Relaxed point defects in WCu2S4 (I-42m)

Each is one defect in a periodic cell, named by the atoms that it adds and removes. Nearby atoms may have rearranged, and its site needn't be the most stable one. Unless it was free, the lattice is the bulk crystal's, which may come from another functional.

One Cu vacancy (Cu17S36W9), relaxed in r2SCAN:
62
Lattice="0 0 -10.6067 8.1299 -8.1299 -5.3034 -16.2598 0 10.6067" pbc="T T T"
S 4.136 -4.136 -11.901
Cu 5.427 -8.127 -10.605
Cu 2.711 -5.42 -10.607
S -1.285 -6.709 -9.318
S 4.136 -6.704 -9.313
S 1.285 -4.131 -9.318
S -1.277 -1.28 -9.3
S -4 -6.854 -6.591
S 6.829 -6.869 -6.569
S 1.427 -6.84 -6.594
S -1.427 -4 -6.594
S -3.986 -1.415 -6.597
S 1.42 -1.426 -6.597
Cu 0 -8.126 -5.303
Cu -2.723 -5.42 -5.303
Cu 2.723 -5.42 -5.303
Cu -5.421 -2.69 -5.313
W -2.709 -2.706 -5.304
Cu 0 -2.714 -5.303
S -6.829 -6.869 -4.038
S 4 -6.854 -4.015
S -1.427 -6.84 -4.013
S -9.431 -3.971 -4.038
S -4 -3.986 -4.015
S 1.427 -4 -4.013
S -6.853 -1.43 -3.997
S -1.42 -1.426 -4.009
S -9.553 -6.705 -1.292
S -4.136 -6.704 -1.294
S 1.285 -6.709 -1.289
S -6.707 -4.135 -1.292
S -1.285 -4.131 -1.289
S -9.55 -1.284 -1.294
S -4.144 -1.295 -1.294
S 1.277 -1.28 -1.307
Cu -5.427 -8.127 -0.002
W -10.838 -5.42 0
Cu -8.13 -5.42 0
W -5.422 -5.42 0
Cu -2.711 -5.42 0
W 0 -5.42 0
Cu -10.833 -2.712 -0.002
Cu -5.427 -2.712 0.002
Cu 0 -2.7 0
Cu -13.551 -0.02 0.009
W -10.839 -0.004 0
W -5.421 -0.004 0
Cu -2.708 -0.02 -0.009
S -6.707 -6.705 1.292
S -9.553 -4.135 1.292
S -4.136 -4.136 1.294
S -12.116 -1.295 1.294
S -6.71 -1.284 1.294
S -12.26 -3.986 4.015
S -6.829 -3.971 4.038
S -9.407 -1.43 3.997
W -8.13 -8.099 5.303
W -13.55 -2.706 5.304
Cu -10.838 -2.69 5.313
W -8.13 -2.74 5.303
Cu -8.13 -0.01 5.303
S -12.274 -1.415 6.597
